Relaxed structures from a DFT study of an O vacancy holding one H in amorphous Ga-Zn oxide (Ga:Zn = 5:1)

They can include metastable forms and reference structures, such as a clean host or a free molecule. Learned potentials proposed many of the starting structures, and made any amorphous part.

A periodic cell (Ga60HO101Zn12, charge -1), relaxed in HSE06:
174
Lattice="12.8269 0 0 0 12.8269 0 0 0 12.8269" pbc="T T T"
O 5.42 6.048 0.05
O 8.024 5.097 0.186
Ga 5.104 12.743 0.227
Ga 1.44 4.095 0.307
O 2.439 8.733 0.263
Ga 8.45 9.182 0.535
O 10.292 8.804 0.63
Ga 6.148 4.455 0.741
O 6.839 2.715 0.779
Ga 3.866 9.788 0.835
O 0.009 10.344 0.883
Ga 1.29 11.745 0.87
O 11.29 0.999 0.982
O 12.476 4.832 0.998
O 3.711 0.732 1.127
O 12.765 7.618 1.107
Ga 3.504 2.491 1.294
Ga 5.828 7.471 1.27
Ga 10.993 10.413 1.301
O 2.178 5.512 1.387
Ga 0.225 1.771 1.466
Ga 1.189 9.01 1.593
O 6.277 12.555 1.638
Ga 8.695 4.764 1.839
O 7.43 8.262 1.839
O 2.431 10.73 1.846
O 9.182 10.733 1.785
O 4.591 3.876 1.87
O 1.792 2.886 1.977
Ga 0.638 6.254 2.101
O 0.858 0.148 2.247
Zn 6.927 1.45 2.222
Ga 11.361 4.361 2.411
O 6.965 5.015 2.448
O 10.089 5.857 2.394
O 4.896 9.563 2.355
Ga 10.386 1.571 2.457
O 9.669 3.315 2.486
Ga 3.661 5.379 2.473
O 4.746 6.819 2.602
O 12.07 2.669 2.842
Zn 5.586 11.282 2.924
O 8.769 0.704 3.039
O 1.549 7.792 3.037
O 11.626 10.64 3.146
Ga 8.721 11.671 3.254
O 12.435 5.545 3.543
Ga 7.68 8.845 3.595
Ga 12.559 12.153 3.552
Zn 2.688 12.766 3.647
Zn 4.642 8.357 3.809
O 7.259 10.679 3.835
O 11.269 0.573 3.862
O 6.976 2.443 3.917
Ga 10.588 6.813 3.899
Zn 1.883 3.382 3.97
O 9.416 8.35 3.998
Ga 6.823 4.31 4.137
O 2.985 5.043 4.186
O 11.867 8.121 4.246
O 4.293 11.879 4.215
O 2.889 1.775 4.407
Ga 10.735 9.643 4.516
Ga 8.486 1.75 4.696
H 8.231 4.696 4.748
Ga 0.793 7.756 4.707
O 6.46 8.08 4.7
O 9.584 11.142 4.813
O 1.064 12.118 4.792
Ga 11.891 2.032 4.881
O 0.306 3.371 5.133
O 3.655 7.696 5.285
O 10.095 2.56 5.363
O 5.555 4.803 5.399
O 10.564 5.658 5.393
Ga 4.025 5.861 5.519
Ga 12.383 5.025 5.605
O 1.375 9.157 5.812
O 8.258 0.415 5.904
Ga 4.868 11.861 5.924
O 0.712 6.422 6
Ga 3.494 1.755 6.101
Ga 8.205 11.14 6.118
O 5.013 0.81 6.431
O 12.039 0.85 6.392
Ga 7.005 7.879 6.443
O 11.235 9.726 6.354
Ga 3.145 8.993 6.513
Ga 0.794 12.761 6.494
O 8.376 9.149 6.605
O 6.448 11.172 6.644
Zn 10.246 0.158 6.833
O 7.634 6.173 6.783
Zn 6.795 1.585 6.901
Ga 7.005 4.181 6.887
Ga 9.471 5.909 6.933
O 3.99 10.54 6.884
Ga 0.111 9.757 6.996
O 2.236 0.797 7.144
Ga 10.266 3.033 7.172
O 11.826 4.047 7.276
O 3.205 3.064 7.385
O 4.007 5.953 7.394
Ga 9.98 8.842 7.473
O 5.668 8.443 7.603
O 9.326 11.486 7.577
O 0.733 11.338 7.671
O 9.091 4.287 7.793
Zn 1.153 7.12 7.823
O 10.375 7.144 7.81
O 2.828 8.164 8.123
O 9.964 1.569 8.208
Ga 4.148 4.352 8.219
Ga 5.737 10.3 8.162
O 0.029 8.664 8.438
O 5.974 4.21 8.501
O 7.004 0.852 8.675
Ga 2.357 1.783 8.746
Ga 4.473 7.485 8.67
Ga 12.655 4.152 8.921
O 0.985 5.571 8.892
Ga 8.841 10.866 9.214
O 10.086 9.465 9.268
O 7.235 10.062 9.3
O 4.828 11.506 9.321
Ga 8.639 1.083 9.388
O 0.934 2.778 9.541
Ga 1.176 11.473 9.495
Zn 5.436 0.48 9.696
O 1.483 0.403 9.792
O 3.921 1.754 9.792
Zn 9.415 4.093 9.84
Ga 11.818 9.249 9.825
O 3.43 4.448 9.926
O 5.358 6.483 10.014
O 11.304 4.242 10.127
Ga 6.435 4.986 10.113
O 12.301 11.032 10.113
O 4.84 8.903 10.239
O 8.166 5.508 10.262
O 9.025 12.309 10.321
Ga 2 5.522 10.405
O 2.218 10.285 10.394
O 8.496 2.485 10.584
Ga 4.021 10.527 10.621
O 2.814 7.063 10.926
O 11.508 0.995 10.987
Ga 0.514 1.531 10.975
Ga 4.154 3.107 10.997
Zn 6.788 9.205 10.989
O 12.501 8.363 11.237
O 5.902 3.669 11.346
Zn 1.637 8.604 11.33
Ga 4.566 7.253 11.549
O 5.946 0.775 11.639
O 0.763 5.005 11.628
Ga 11.896 12.078 11.561
Ga 8.709 6.304 11.83
Ga 7.263 2.083 11.943
Ga 11.671 4.693 11.945
O 10.586 6.282 11.995
O 7.989 7.962 11.956
Ga 8.798 11.97 12.187
O 0.731 12.58 12.207
Ga 10.404 1.777 12.302
O 7.709 10.532 12.296
O 4.298 11.165 12.383
O 3.111 3.283 12.464
O 10.555 11.386 12.518
O 0.517 2.468 12.577
O 10.434 3.522 12.604
Ga 11.506 7.716 12.645
O 8.748 0.915 12.669
O 5.142 8.557 12.759

A periodic cell (Ga60O102Zn12), relaxed in r2SCAN:
174
Lattice="12.8269 0 0 0 12.8269 0 0 0 12.8269" pbc="T T T"
O 5.365 6.062 0.108
O 8.093 5.135 0.218
Ga 5.058 12.749 0.237
Ga 1.517 4.072 0.313
O 2.44 8.693 0.257
Ga 8.447 9.184 0.518
Ga 6.311 4.573 0.612
O 10.283 8.815 0.636
O 6.685 2.761 0.722
Ga 3.835 9.807 0.792
O 0.001 10.318 0.832
Ga 1.25 11.731 0.812
O 11.248 1.032 0.953
O 12.514 4.834 0.999
O 12.749 7.62 1.12
O 3.747 0.707 1.329
Ga 5.764 7.587 1.315
Ga 10.99 10.434 1.3
Ga 0.198 1.772 1.426
O 2.201 5.544 1.357
Ga 3.554 2.482 1.474
O 6.337 12.466 1.523
Ga 1.178 9 1.586
O 7.435 8.272 1.83
O 2.431 10.749 1.805
O 9.182 10.772 1.796
Ga 8.697 4.793 1.927
Zn 7.076 1.348 2.028
O 1.795 2.913 1.986
Ga 0.624 6.241 2.087
O 0.866 0.157 2.184
O 4.558 3.846 2.325
O 4.923 9.514 2.282
Ga 11.363 4.356 2.392
O 10.105 5.892 2.381
Ga 10.389 1.583 2.484
O 9.65 3.34 2.548
O 6.954 4.981 2.486
Ga 3.573 5.482 2.533
O 4.756 6.829 2.664
O 12.076 2.671 2.821
Zn 5.642 11.26 2.868
O 8.763 0.756 3.032
O 1.577 7.769 3.029
O 11.683 10.629 3.126
Ga 8.766 11.736 3.279
Ga 12.612 12.156 3.53
Zn 2.778 12.799 3.464
Ga 5.961 3.927 3.64
O 12.442 5.529 3.55
Ga 7.71 8.893 3.571
O 6.801 2.321 3.71
O 11.296 0.55 3.843
Zn 4.609 8.421 3.822
Ga 10.6 6.835 3.893
O 7.288 10.726 3.851
Zn 1.84 3.369 3.969
O 9.428 8.37 3.996
O 4.303 11.806 4.133
O 2.886 5.095 4.236
O 2.977 1.812 4.324
O 11.884 8.126 4.25
Ga 10.767 9.663 4.504
Ga 0.806 7.73 4.702
O 6.43 8.176 4.657
O 1.148 12.153 4.736
Ga 8.316 1.904 4.758
O 9.636 11.155 4.811
Ga 11.882 1.997 4.907
O 0.312 3.333 5.156
O 10.102 2.547 5.316
O 5.517 4.764 5.264
O 3.642 7.712 5.282
O 10.529 5.644 5.362
Ga 3.942 5.883 5.538
Ga 12.369 4.996 5.598
O 8.227 0.348 5.786
O 1.36 9.155 5.791
Ga 4.836 11.814 5.855
O 0.696 6.406 6.01
Ga 3.476 1.741 6.058
Ga 8.194 11.171 6.07
O 7.555 2.919 6.204
O 4.977 0.76 6.395
O 12.042 0.793 6.389
Ga 6.99 7.976 6.381
O 11.239 9.765 6.355
Ga 3.106 9.001 6.514
Ga 0.813 12.725 6.451
O 7.681 6.238 6.554
O 8.369 9.2 6.577
Ga 6.88 4.536 6.658
O 6.432 11.215 6.651
Zn 10.239 0.155 6.784
Zn 6.798 1.193 6.936
Ga 9.533 5.954 6.937
O 3.976 10.532 6.873
Ga 0.109 9.747 6.998
O 2.226 0.811 7.108
Ga 10.109 3.082 7.1
O 3.218 3.066 7.348
O 11.752 4.061 7.252
O 4.077 5.94 7.383
Ga 9.966 8.92 7.469
O 5.678 8.45 7.589
O 9.279 11.526 7.582
O 0.785 11.315 7.65
O 9.087 4.402 7.842
Zn 1.107 7.115 7.832
O 10.381 7.219 7.809
O 9.907 1.593 8.143
O 2.807 8.137 8.109
Ga 4.153 4.326 8.222
Ga 5.721 10.319 8.155
O 6.034 4.224 8.31
O 0.024 8.663 8.451
Ga 2.345 1.779 8.721
Ga 4.467 7.518 8.678
O 6.994 0.906 8.792
Ga 12.635 4.129 8.873
O 1.006 5.532 8.856
Ga 8.819 10.905 9.234
O 10.056 9.493 9.28
O 7.207 10.096 9.312
O 4.784 11.525 9.298
Ga 8.684 1.103 9.412
O 0.934 2.783 9.517
Ga 1.156 11.47 9.487
Zn 5.383 0.472 9.72
O 1.479 0.401 9.766
O 3.905 1.776 9.786
Zn 9.471 4.119 9.817
Ga 11.796 9.261 9.826
O 3.484 4.43 9.949
Ga 6.497 4.989 9.959
O 5.396 6.471 9.977
O 12.259 11.059 10.073
O 11.343 4.232 10.151
O 8.204 5.518 10.248
O 4.82 8.904 10.184
Ga 2.019 5.499 10.373
O 2.183 10.266 10.395
O 9.027 12.335 10.365
Ga 3.986 10.524 10.59
O 8.618 2.488 10.656
Ga 0.493 1.529 10.944
O 2.837 7.055 10.877
O 11.464 1.046 10.971
Ga 4.206 3.078 11.043
Zn 6.766 9.213 10.99
O 5.989 3.683 11.209
O 12.503 8.37 11.23
Zn 1.633 8.574 11.317
Ga 4.582 7.224 11.524
Ga 11.829 12.11 11.517
O 5.819 0.866 11.65
O 0.828 4.984 11.639
Ga 8.75 6.329 11.808
Ga 7.213 2.123 11.888
O 7.987 7.965 11.934
Ga 11.716 4.699 11.96
O 10.615 6.29 11.978
Ga 8.759 11.989 12.246
O 0.684 12.582 12.156
Ga 10.323 1.828 12.282
O 7.684 10.531 12.293
O 4.248 11.194 12.351
O 10.527 11.404 12.519
O 0.621 2.452 12.555
O 3.331 3.336 12.628
Ga 11.505 7.74 12.643
O 8.652 0.946 12.733
O 10.474 3.557 12.679
O 5.152 8.575 12.69

A periodic cell (Ga60HO101Zn12, charge +1), relaxed in r2SCAN:
174
Lattice="12.8269 0 0 0 12.8269 0 0 0 12.8269" pbc="T T T"
O 10.484 3.567 0.114
O 5.408 6.056 0.125
Ga 5.022 12.762 0.222
Ga 1.542 4.136 0.288
O 8.124 5.099 0.342
O 2.41 8.768 0.263
Ga 8.45 9.173 0.527
O 10.3 8.821 0.6
O 6.67 2.749 0.747
Ga 6.322 4.577 0.705
Ga 3.836 9.83 0.783
Ga 1.274 11.842 0.837
O 11.212 1.024 0.935
O 12.823 10.441 0.872
O 12.603 4.966 0.971
O 12.747 7.734 1.155
O 3.69 0.717 1.296
O 2.263 5.621 1.309
Ga 5.761 7.603 1.321
Ga 10.976 10.44 1.302
Ga 0.132 1.832 1.4
Ga 3.498 2.489 1.462
O 6.285 12.426 1.508
Ga 1.18 9.131 1.601
Zn 7.264 1.229 1.81
O 7.446 8.228 1.836
O 9.153 10.672 1.812
O 2.443 10.831 1.818
O 1.74 2.967 1.984
Ga 8.715 4.579 2.021
Ga 0.753 6.402 2.067
O 0.818 0.246 2.207
O 4.516 3.852 2.318
O 4.897 9.486 2.289
Ga 10.332 1.528 2.446
Ga 11.599 4.508 2.419
Ga 3.581 5.517 2.534
O 6.965 4.866 2.577
O 10.118 5.631 2.572
O 4.819 6.803 2.693
O 11.893 2.76 2.758
O 9.125 2.962 2.867
Zn 5.63 11.216 2.862
O 8.712 0.583 3.009
O 1.638 7.896 3.031
O 11.617 10.691 3.158
Ga 8.699 11.602 3.294
O 12.57 5.69 3.531
Ga 12.581 12.205 3.538
Zn 2.769 12.815 3.507
Ga 7.717 8.775 3.589
Ga 5.832 3.975 3.691
O 6.577 2.216 3.842
Zn 4.634 8.395 3.848
O 11.273 0.63 3.852
O 7.245 10.6 3.873
Zn 1.888 3.426 3.971
Ga 10.692 6.815 3.952
O 9.467 8.314 3.995
O 4.355 11.892 4.135
O 2.833 5.176 4.215
O 3.003 1.859 4.332
O 11.931 8.166 4.265
H 6.01 1.649 4.406
Ga 8.536 2.016 4.521
Ga 10.769 9.653 4.527
Ga 0.867 7.783 4.713
O 6.45 8.074 4.692
O 1.127 12.216 4.737
Ga 11.88 2.072 4.901
O 9.582 11.141 4.86
O 0.301 3.415 5.081
O 5.377 4.733 5.3
O 3.604 7.757 5.297
O 10.174 2.714 5.396
O 10.649 5.676 5.446
Ga 3.882 5.921 5.573
Ga 12.453 5.043 5.729
O 8.318 0.708 5.789
O 1.369 9.233 5.807
Ga 4.927 11.894 5.847
O 0.774 6.467 6.044
Ga 3.506 1.791 6.075
Ga 8.225 10.952 6.144
O 5.124 0.91 6.225
O 12.039 0.869 6.379
Ga 7 7.839 6.42
O 11.203 9.713 6.385
Ga 3.125 9.085 6.52
Ga 0.812 12.789 6.464
Ga 6.961 4.248 6.602
O 7.683 6.113 6.576
O 8.401 9.082 6.629
Zn 10.161 0.228 6.702
O 6.501 11.278 6.658
O 4.053 10.598 6.849
Zn 6.915 1.502 6.913
Ga 9.507 5.87 6.958
Ga 0.091 9.792 7.001
O 2.288 0.804 7.113
Ga 10.35 3.042 7.22
O 3.213 3.093 7.37
O 11.909 4.079 7.358
O 4 5.989 7.425
Ga 10.013 8.787 7.531
O 5.693 8.453 7.574
O 9.238 11.599 7.568
O 0.728 11.376 7.657
O 9.159 4.276 7.86
O 10.335 7.091 7.931
Zn 1.17 7.193 7.871
O 2.834 8.248 8.129
Ga 5.751 10.326 8.14
O 10.025 1.559 8.22
Ga 4.178 4.361 8.219
O 6.038 4.252 8.319
O 0.009 8.705 8.452
Ga 2.357 1.802 8.736
Ga 4.475 7.557 8.689
O 7.04 1.121 8.778
O 1.026 5.621 8.907
Ga 12.697 4.207 9.024
Ga 8.854 10.921 9.216
O 10.09 9.515 9.275
O 7.254 10.089 9.274
O 4.853 11.568 9.284
Ga 8.737 1.132 9.435
Ga 1.141 11.514 9.493
O 0.987 2.833 9.577
Zn 5.444 0.522 9.68
O 1.442 0.446 9.756
O 3.92 1.78 9.785
Zn 9.493 4.142 9.829
Ga 11.824 9.312 9.857
O 3.518 4.465 9.961
Ga 6.504 5.002 9.953
O 5.437 6.51 9.985
O 12.268 11.1 10.144
O 4.867 8.954 10.169
O 11.353 4.165 10.271
O 8.214 5.475 10.334
Ga 2.076 5.556 10.396
O 2.208 10.316 10.364
O 8.992 12.348 10.369
Ga 4.016 10.567 10.56
O 8.738 2.464 10.781
O 2.887 7.115 10.879
O 11.435 1.095 11.008
Ga 0.475 1.575 10.961
Ga 4.208 3.091 11.034
Zn 6.813 9.206 10.952
O 6.008 3.661 11.193
O 12.538 8.378 11.228
Zn 1.668 8.63 11.306
Ga 4.629 7.232 11.531
O 5.826 0.863 11.639
O 0.851 5.028 11.616
Ga 11.82 12.17 11.579
Ga 7.167 2.165 11.87
Ga 8.744 6.298 11.901
O 10.618 6.279 12.046
O 7.971 7.934 11.962
Ga 11.705 4.692 12.057
Ga 8.731 11.987 12.237
O 0.683 12.682 12.182
Ga 10.245 1.894 12.271
O 7.689 10.509 12.28
O 4.237 11.207 12.336
O 10.501 11.432 12.542
O 0.541 2.553 12.555
O 3.312 3.341 12.617
Ga 11.538 7.751 12.633
O 5.134 8.579 12.704
O 8.588 0.93 12.812

A periodic cell (Ga60HO101Zn12, charge +1), relaxed in HSE06:
174
Lattice="12.8269 0 0 0 12.8269 0 0 0 12.8269" pbc="T T T"
O 10.489 3.562 0.093
O 5.428 6.049 0.113
Ga 5.025 12.759 0.2
Ga 1.533 4.138 0.293
O 2.407 8.776 0.256
O 8.145 5.119 0.364
Ga 8.459 9.176 0.524
O 10.307 8.83 0.587
O 6.689 2.759 0.729
Ga 6.351 4.584 0.696
Ga 3.836 9.827 0.772
O 12.821 10.451 0.901
Ga 1.274 11.851 0.859
O 11.213 1.035 0.951
O 12.599 4.969 0.966
O 12.757 7.741 1.137
O 3.688 0.735 1.217
O 2.253 5.613 1.325
Ga 5.762 7.599 1.306
Ga 10.975 10.439 1.307
Ga 0.131 1.836 1.414
Ga 3.49 2.49 1.438
O 6.264 12.439 1.508
Ga 1.187 9.139 1.596
Zn 7.273 1.222 1.788
O 7.441 8.232 1.823
O 9.158 10.654 1.822
O 2.441 10.82 1.808
O 1.743 2.962 1.989
Ga 8.714 4.585 2.042
Ga 0.752 6.416 2.062
O 0.808 0.246 2.226
O 4.5 3.833 2.332
O 4.891 9.485 2.275
Ga 11.612 4.521 2.423
Ga 10.333 1.538 2.456
Ga 3.581 5.504 2.533
O 6.959 4.854 2.571
O 10.119 5.62 2.596
O 4.815 6.794 2.669
O 11.889 2.774 2.755
O 9.121 2.963 2.874
Zn 5.613 11.218 2.854
O 8.715 0.583 3.001
O 1.62 7.908 3.031
O 11.599 10.707 3.168
Ga 8.689 11.603 3.286
O 12.568 5.714 3.519
Ga 12.561 12.215 3.547
Ga 7.721 8.783 3.571
Zn 2.733 12.8 3.608
Ga 5.826 3.969 3.684
O 6.577 2.221 3.85
Zn 4.655 8.379 3.834
O 7.237 10.6 3.846
O 11.274 0.653 3.86
Zn 1.892 3.422 3.979
Ga 10.692 6.817 3.959
O 9.465 8.313 3.99
O 4.346 11.884 4.148
O 2.845 5.17 4.218
O 11.921 8.173 4.265
H 6.015 1.652 4.406
O 2.975 1.844 4.378
Ga 8.531 2.027 4.52
Ga 10.757 9.655 4.522
Ga 0.85 7.787 4.709
O 6.469 8.076 4.683
O 1.092 12.211 4.764
Ga 11.869 2.088 4.913
O 9.56 11.131 4.852
O 0.284 3.433 5.069
O 5.386 4.748 5.283
O 3.625 7.757 5.292
O 10.166 2.724 5.404
O 10.656 5.686 5.456
Ga 3.892 5.925 5.565
Ga 12.449 5.047 5.746
O 8.316 0.721 5.781
O 1.373 9.222 5.814
Ga 4.93 11.877 5.852
O 0.764 6.472 6.038
Ga 3.501 1.774 6.109
Ga 8.231 10.939 6.149
O 5.111 0.887 6.235
O 12.028 0.886 6.384
Ga 7.011 7.841 6.408
O 11.208 9.716 6.375
Ga 3.13 9.07 6.516
Ga 0.789 12.802 6.489
Ga 6.956 4.262 6.589
O 7.691 6.117 6.568
O 8.411 9.079 6.627
O 6.506 11.257 6.646
Zn 10.14 0.247 6.704
O 4.062 10.578 6.845
Zn 6.908 1.492 6.909
Ga 9.508 5.874 6.962
Ga 0.093 9.798 6.995
O 2.265 0.809 7.138
Ga 10.348 3.05 7.225
O 3.23 3.075 7.397
O 11.917 4.069 7.362
O 4.002 5.981 7.412
Ga 10.024 8.793 7.524
O 5.712 8.445 7.573
O 9.24 11.598 7.56
O 0.709 11.38 7.667
O 9.175 4.288 7.867
O 10.327 7.1 7.927
Zn 1.167 7.188 7.87
O 2.847 8.228 8.12
Ga 5.763 10.317 8.139
O 10.011 1.571 8.221
Ga 4.18 4.366 8.218
O 6.037 4.262 8.314
O 0.005 8.708 8.44
Ga 4.49 7.554 8.679
O 7.038 1.108 8.771
Ga 2.354 1.8 8.762
O 1.021 5.621 8.916
Ga 12.698 4.204 9.03
Ga 8.861 10.922 9.206
O 10.105 9.528 9.26
O 7.267 10.088 9.266
O 4.866 11.554 9.28
Ga 8.728 1.131 9.433
Ga 1.141 11.516 9.5
O 0.977 2.824 9.583
Zn 5.441 0.518 9.683
O 1.436 0.444 9.775
O 3.908 1.771 9.817
Zn 9.489 4.141 9.837
Ga 11.831 9.314 9.848
O 3.509 4.465 9.952
Ga 6.501 4.998 9.951
O 5.426 6.499 9.979
O 4.877 8.945 10.161
O 12.279 11.094 10.161
O 11.352 4.18 10.268
O 2.219 10.315 10.345
O 8.204 5.466 10.355
Ga 2.071 5.554 10.401
O 8.997 12.346 10.356
Ga 4.024 10.556 10.55
O 8.724 2.46 10.77
O 2.884 7.104 10.892
Zn 6.831 9.206 10.945
O 11.441 1.087 11.026
Ga 0.473 1.573 10.976
Ga 4.197 3.107 11.034
O 5.998 3.654 11.179
O 12.535 8.382 11.219
Zn 1.671 8.633 11.301
Ga 4.626 7.224 11.524
O 5.861 0.843 11.63
O 0.848 5.015 11.615
Ga 11.833 12.164 11.592
Ga 7.167 2.165 11.855
Ga 8.752 6.301 11.904
O 10.623 6.286 12.047
O 7.987 7.938 11.959
Ga 11.702 4.695 12.053
Ga 8.743 11.989 12.219
O 0.686 12.676 12.199
Ga 10.254 1.884 12.282
O 7.709 10.512 12.276
O 4.253 11.192 12.322
O 0.553 2.542 12.569
O 3.306 3.369 12.613
Ga 11.544 7.757 12.625
O 10.507 11.446 12.556
O 5.123 8.563 12.696
O 8.601 0.926 12.799

A periodic cell (Ga60HO101Zn12, charge +1), relaxed in r2SCAN:
174
Lattice="12.8269 0 0 0 12.8269 0 0 0 12.8269" pbc="T T T"
O 8.15 5.137 0.123
O 5.388 6.088 0.054
Ga 1.516 4.058 0.289
O 2.397 8.898 0.33
Ga 5.106 12.744 0.263
Ga 6.362 4.575 0.396
O 10.323 8.832 0.469
Ga 8.444 9.156 0.504
O 6.703 2.759 0.749
Ga 3.877 9.886 0.855
O 11.278 1.116 1.044
O 12.422 4.756 0.974
O 12.733 7.516 1.01
O 0.038 10.299 1.001
Ga 1.251 11.737 0.997
O 3.814 0.799 1.328
Ga 5.736 7.54 1.308
Ga 10.945 10.384 1.33
Ga 3.571 2.559 1.434
O 2.143 5.514 1.364
Ga 0.215 1.771 1.521
Ga 1.073 8.856 1.57
O 6.301 12.503 1.63
O 7.44 8.169 1.787
O 2.71 11.117 1.845
Ga 8.662 4.837 1.873
O 9.102 10.465 1.887
O 1.794 2.886 1.986
Ga 0.568 6.183 2.074
Zn 7.053 1.407 2.193
O 6.915 5.087 2.339
O 4.964 9.478 2.33
O 0.772 0.146 2.412
O 9.649 3.338 2.378
O 4.49 3.878 2.355
Ga 11.308 4.364 2.425
O 10.062 5.888 2.435
Ga 10.256 1.544 2.531
Ga 3.501 5.506 2.559
O 8.73 0.555 2.706
O 4.713 6.815 2.665
O 12.066 2.715 2.903
Zn 5.696 11.191 2.902
O 1.551 7.727 3
O 11.5 10.741 3.113
Zn 3.099 12.819 3.084
Ga 8.702 11.657 3.222
Ga 5.955 4.074 3.523
O 12.396 5.561 3.535
Ga 7.734 8.779 3.511
Ga 12.431 12.204 3.7
O 6.934 2.561 3.792
Ga 10.657 6.852 3.907
Zn 4.677 8.38 3.863
O 7.294 10.598 3.946
O 11.143 0.662 3.987
Zn 1.887 3.315 3.975
O 9.445 8.347 4.031
O 11.926 8.202 4.139
O 4.313 11.736 4.123
O 2.904 1.664 4.308
O 2.814 5.093 4.25
Ga 10.734 9.687 4.483
Ga 0.822 7.812 4.701
O 6.506 8.039 4.662
Ga 11.814 2.229 4.798
O 9.574 11.228 4.826
Ga 8.165 2.61 5.25
O 0.37 3.417 5.163
O 5.473 4.845 5.167
O 3.631 7.708 5.281
O 0.352 11.762 5.288
O 10.119 2.9 5.422
O 10.636 5.733 5.425
Ga 3.881 5.882 5.538
Ga 12.463 5.071 5.627
O 8.23 0.844 5.718
O 1.418 9.217 5.784
Ga 4.745 11.741 5.841
Ga 3.4 1.667 6.048
O 0.747 6.498 6.009
Ga 8.178 10.809 6.01
O 11.211 9.71 6.299
O 4.876 0.66 6.426
Ga 6.862 4.443 6.424
Ga 7.051 7.825 6.393
Zn 9.98 0.249 6.481
O 11.858 1.224 6.499
Ga 3.109 8.956 6.55
O 8.451 9.032 6.617
O 6.461 11.271 6.606
Ga 0.502 0.12 6.685
O 7.762 6.118 6.654
Ga 0.125 10.074 6.793
Zn 6.774 0.577 6.896
O 4.025 10.464 6.922
Ga 9.612 5.84 6.982
O 2.081 0.879 7.133
Ga 10.672 2.839 7.254
O 3.272 3.036 7.322
O 11.958 4.172 7.324
O 4.143 5.906 7.365
O 9.131 11.605 7.426
O 5.741 8.419 7.549
Ga 10.117 8.761 7.474
O 0.596 11.511 7.848
O 9.417 4.201 7.947
Zn 1.053 7.266 7.852
H 8.517 3.848 7.976
O 10.402 7.077 7.958
Ga 5.742 10.294 8.145
O 9.9 1.486 8.169
O 6.128 4.177 8.23
Ga 4.23 4.283 8.193
O 2.87 8.112 8.154
O 0.037 8.865 8.263
Ga 4.542 7.458 8.619
O 6.964 0.765 8.736
Ga 2.391 1.807 8.753
Ga 12.812 4.265 8.945
O 1.122 5.684 8.895
Ga 8.887 10.917 9.089
O 10.167 9.56 9.18
O 7.283 10.092 9.213
O 4.834 11.514 9.293
Ga 8.628 1.055 9.376
O 0.993 2.809 9.543
Ga 1.205 11.518 9.602
Zn 5.383 0.472 9.75
Ga 11.912 9.331 9.747
O 3.978 1.837 9.772
O 1.589 0.44 9.906
O 3.52 4.47 9.909
Ga 6.572 4.96 9.893
O 5.47 6.457 9.929
O 11.47 4.297 10.135
O 8.297 5.441 10.181
O 4.94 8.911 10.182
Zn 9.602 3.949 10.326
O 12.357 11.048 10.278
O 9.087 12.289 10.295
Ga 2.118 5.599 10.417
O 2.275 10.279 10.396
O 8.329 2.491 10.485
Ga 4.078 10.518 10.613
Zn 6.868 9.26 10.905
O 11.533 1.01 11.016
Ga 0.531 1.57 10.983
Ga 4.226 3.149 11.029
O 2.916 7.121 10.983
O 12.591 8.336 11.116
O 5.983 3.788 11.274
Zn 1.707 8.633 11.342
Ga 4.7 7.284 11.483
O 0.89 5.025 11.643
O 5.843 0.85 11.669
Ga 8.773 6.357 11.712
Ga 11.902 12.113 11.673
Ga 7.245 2.06 11.941
O 10.63 6.277 11.932
O 7.993 7.974 11.874
Ga 11.768 4.714 11.951
Ga 8.787 11.977 12.14
Ga 10.424 1.764 12.349
O 10.331 3.545 12.295
O 7.707 10.539 12.276
O 4.345 11.203 12.352
O 0.71 12.619 12.356
Ga 11.533 7.746 12.496
O 8.723 0.943 12.602
O 0.564 2.481 12.596
O 3.309 3.364 12.594
O 5.107 8.598 12.745
O 10.535 11.508 12.675
